Relaxed surfaces of CaPdBi (Pnma)

Miller indices refer to the conventional cell with roughly a = 7.4 Å, b = 4.7 Å, c = 8.1 Å. A slab's termination, or an adsorbate's site, needn't be the most stable one. Unless it was free, the lattice is the bulk crystal's, which may come from another functional.

A (101) slab (8 Bi, 8 Ca and 8 Pd atoms), relaxed in r2SCAN:
24
Lattice="4.7693 0 0 0 11.0488 0 0 0 23.8417" pbc="T T F"
Bi 3.577 5.45 7.495
Ca 3.577 2.15 7.714
Ca 1.192 7.623 7.685
Bi 3.577 9.812 8.203
Pd 1.192 0.047 8.304
Pd 1.192 4.555 8.562
Pd 3.577 7.454 9.773
Bi 1.192 2.164 9.97
Pd 3.577 0.727 10.369
Ca 3.577 4.288 10.703
Bi 1.192 6.419 10.809
Ca 1.192 9.692 10.813
Ca 3.577 7.333 13.029
Bi 3.577 10.606 13.033
Ca 1.192 1.687 13.138
Pd 1.192 5.249 13.473
Bi 3.577 3.812 13.872
Pd 1.192 9.57 14.069
Pd 3.577 1.42 15.28
Pd 3.577 5.929 15.538
Bi 1.192 7.212 15.639
Ca 1.192 3.826 16.128
Ca 3.577 9.402 16.157
Bi 1.192 0.526 16.346

A (101) slab with H added as an adsorbate (16 Bi, 16 Ca, 1 H and 16 Pd atoms), relaxed in r2SCAN with the first 24 atoms held:
49
Lattice="9.5387 0 0 0 11.0488 0 0 0 23.8417" pbc="T T F"
Bi 3.577 5.45 6.245
Bi 8.346 5.45 6.245
Ca 1.192 7.623 6.435
Ca 5.962 7.623 6.435
Ca 3.577 2.15 6.464
Ca 8.346 2.15 6.464
Bi 3.577 9.812 6.953
Bi 8.346 9.812 6.953
Pd 1.192 0.047 7.054
Pd 5.962 0.047 7.054
Pd 1.192 4.555 7.312
Pd 5.962 4.555 7.312
Pd 3.577 7.454 8.523
Pd 8.346 7.454 8.523
Bi 1.192 2.164 8.72
Bi 5.962 2.164 8.72
Pd 3.577 0.727 9.119
Pd 8.346 0.727 9.119
Ca 3.577 4.288 9.453
Ca 8.346 4.288 9.453
Bi 1.192 6.419 9.559
Bi 5.962 6.419 9.559
Ca 1.192 9.692 9.563
Ca 5.962 9.692 9.563
Ca 3.577 7.242 11.795
Ca 8.346 7.289 11.784
Bi 3.577 10.566 11.752
Bi 8.346 10.602 11.773
Ca 1.186 1.723 11.908
Ca 5.967 1.723 11.908
Pd 1.184 5.115 12.066
Pd 5.969 5.115 12.066
Bi 3.576 3.867 12.663
Bi 8.346 3.835 12.793
Pd 1.199 9.585 12.81
Pd 5.955 9.584 12.811
Pd 3.576 1.362 13.951
Pd 8.345 1.356 14.041
Bi 1.24 7.148 14.181
Bi 5.912 7.148 14.182
Pd 8.346 5.998 14.415
Pd 3.575 5.802 14.749
Ca 3.576 9.338 14.894
Ca 8.346 9.353 14.874
Ca 1.345 3.83 15.012
Ca 5.808 3.83 15.012
Bi 1.208 0.498 15.098
Bi 5.944 0.497 15.097
H 3.58 4.583 15.924

A (101) slab with H added as an adsorbate (16 Bi, 16 Ca, 1 H and 16 Pd atoms), relaxed in r2SCAN with the first 24 atoms held:
49
Lattice="9.5387 0 0 0 11.0488 0 0 0 23.8417" pbc="T T F"
Bi 3.577 5.45 6.245
Bi 8.346 5.45 6.245
Ca 1.192 7.623 6.435
Ca 5.962 7.623 6.435
Ca 3.577 2.15 6.464
Ca 8.346 2.15 6.464
Bi 3.577 9.812 6.953
Bi 8.346 9.812 6.953
Pd 1.192 0.047 7.054
Pd 5.962 0.047 7.054
Pd 1.192 4.555 7.312
Pd 5.962 4.555 7.312
Pd 3.577 7.454 8.523
Pd 8.346 7.454 8.523
Bi 1.192 2.164 8.72
Bi 5.962 2.164 8.72
Pd 3.577 0.727 9.119
Pd 8.346 0.727 9.119
Ca 3.577 4.288 9.453
Ca 8.346 4.288 9.453
Bi 1.192 6.419 9.559
Bi 5.962 6.419 9.559
Ca 1.192 9.692 9.563
Ca 5.962 9.692 9.563
Ca 3.583 7.342 11.774
Ca 8.34 7.341 11.774
Bi 3.568 10.605 11.775
Bi 8.353 10.605 11.775
Ca 5.961 1.696 11.887
Ca 1.191 1.672 11.968
Pd 1.191 5.309 12.281
Pd 5.96 5.29 12.279
Bi 3.568 3.836 12.629
Bi 8.353 3.836 12.63
Pd 1.191 9.337 12.618
Pd 5.96 9.575 12.851
Pd 3.6 1.441 14.034
Pd 8.32 1.44 14.034
Pd 3.583 5.969 14.281
Pd 8.338 5.969 14.282
Bi 5.96 7.258 14.441
Bi 1.191 7.262 14.471
Ca 5.96 3.842 14.881
Ca 3.52 9.483 14.877
Ca 8.4 9.483 14.877
Ca 1.191 3.941 14.973
Bi 5.96 0.518 15.088
Bi 1.191 0.758 15.307
H 1.19 2.173 16.571

A (101) slab with CO added as an adsorbate (16 Bi, 1 C, 16 Ca, 1 O and 16 Pd atoms), relaxed in r2SCAN with the first 24 atoms held:
50
Lattice="9.5387 0 0 0 11.0488 0 0 0 23.8417" pbc="T T F"
Bi 3.577 5.45 6.245
Bi 8.346 5.45 6.245
Ca 1.192 7.623 6.435
Ca 5.962 7.623 6.435
Ca 3.577 2.15 6.464
Ca 8.346 2.15 6.464
Bi 3.577 9.812 6.953
Bi 8.346 9.812 6.953
Pd 1.192 0.047 7.054
Pd 5.962 0.047 7.054
Pd 1.192 4.555 7.312
Pd 5.962 4.555 7.312
Pd 3.577 7.454 8.523
Pd 8.346 7.454 8.523
Bi 1.192 2.164 8.72
Bi 5.962 2.164 8.72
Pd 3.577 0.727 9.119
Pd 8.346 0.727 9.119
Ca 3.577 4.288 9.453
Ca 8.346 4.288 9.453
Bi 1.192 6.419 9.559
Bi 5.962 6.419 9.559
Ca 1.192 9.692 9.563
Ca 5.962 9.692 9.563
Ca 3.568 7.222 11.817
Ca 8.342 7.295 11.767
Bi 3.583 10.552 11.752
Bi 8.339 10.616 11.776
Ca 1.23 1.724 11.904
Ca 5.933 1.729 11.905
Pd 1.191 5.092 12.032
Pd 5.996 5.101 12.025
Bi 8.357 3.816 12.707
Bi 3.603 3.931 12.808
Pd 1.194 9.612 12.814
Pd 5.961 9.57 12.825
Pd 3.579 1.349 13.958
Pd 8.345 1.378 14.044
Bi 1.22 7.147 14.133
Bi 5.891 7.111 14.148
Pd 8.333 5.979 14.38
Ca 3.56 9.347 14.908
Ca 8.353 9.337 14.879
Ca 1.184 3.833 14.954
Ca 6.038 3.78 15.008
Pd 3.544 5.828 15.031
Bi 1.201 0.512 15.103
Bi 5.953 0.468 15.076
C 4.01 4.857 16.574
O 4.783 4.171 17.145

A (101) slab (16 Bi, 16 Ca and 16 Pd atoms), relaxed in r2SCAN with the first 24 atoms held:
48
Lattice="9.5387 0 0 0 11.0488 0 0 0 23.8417" pbc="T T F"
Bi 3.577 5.45 6.245
Bi 8.346 5.45 6.245
Ca 1.192 7.623 6.435
Ca 5.962 7.623 6.435
Ca 3.577 2.15 6.464
Ca 8.346 2.15 6.464
Bi 3.577 9.812 6.953
Bi 8.346 9.812 6.953
Pd 1.192 0.047 7.054
Pd 5.962 0.047 7.054
Pd 1.192 4.555 7.312
Pd 5.962 4.555 7.312
Pd 3.577 7.454 8.523
Pd 8.346 7.454 8.523
Bi 1.192 2.164 8.72
Bi 5.962 2.164 8.72
Pd 3.577 0.727 9.119
Pd 8.346 0.727 9.119
Ca 3.577 4.288 9.453
Ca 8.346 4.288 9.453
Bi 1.192 6.419 9.559
Bi 5.962 6.419 9.559
Ca 1.192 9.692 9.563
Ca 5.962 9.692 9.563
Ca 3.575 7.336 11.776
Ca 8.346 7.337 11.778
Bi 3.577 10.605 11.783
Bi 8.345 10.605 11.785
Ca 1.191 1.682 11.891
Ca 5.961 1.683 11.892
Pd 5.961 5.267 12.246
Pd 1.192 5.268 12.253
Bi 3.578 3.807 12.612
Bi 8.345 3.806 12.612
Pd 1.192 9.575 12.828
Pd 5.961 9.575 12.828
Pd 3.574 1.422 14.035
Pd 8.348 1.423 14.037
Pd 3.574 5.923 14.27
Pd 8.347 5.926 14.268
Bi 1.191 7.222 14.407
Bi 5.96 7.22 14.404
Ca 1.194 3.824 14.876
Ca 5.959 3.827 14.877
Ca 3.577 9.405 14.913
Ca 8.344 9.407 14.914
Bi 1.192 0.521 15.112
Bi 5.96 0.527 15.109
